Relaxed structures: Ni3Sn4 with Cu on 1 of 9 Ni sites and Zn on 6 of 12 Sn sites

The cell and atoms relaxed within their starting symmetry. The learned potential PET-MAD chose the sites of any additives.

The crystal (CuNi8Sn6Zn6), relaxed in r2SCAN:
{"group": "P-1", "cell": {"a": 6.384, "b": 6.723, "c": 8.494, "alpha": 76.24, "beta": 74.62, "gamma": 82.13}, "sites": [["Cu", "1a", 0, 0, 0], ["Ni", "2i", 0.0107, 0.3129, 0.1047], ["Ni", "2i", 0.3286, 0.3395, 0.229], ["Ni", "2i", 0.3318, 0.654, 0.3368], ["Ni", "2i", 0.3411, 0.9965, 0.4405], ["Sn", "2i", 0.0247, 0.7522, 0.5629], ["Sn", "2i", 0.3098, 0.0024, 0.143], ["Sn", "2i", 0.3472, 0.4482, 0.8883], ["Zn", "2i", 0.0786, 0.6462, 0.1672], ["Zn", "2i", 0.3043, 0.8913, 0.747], ["Zn", "2i", 0.4175, 0.3174, 0.5026]]}
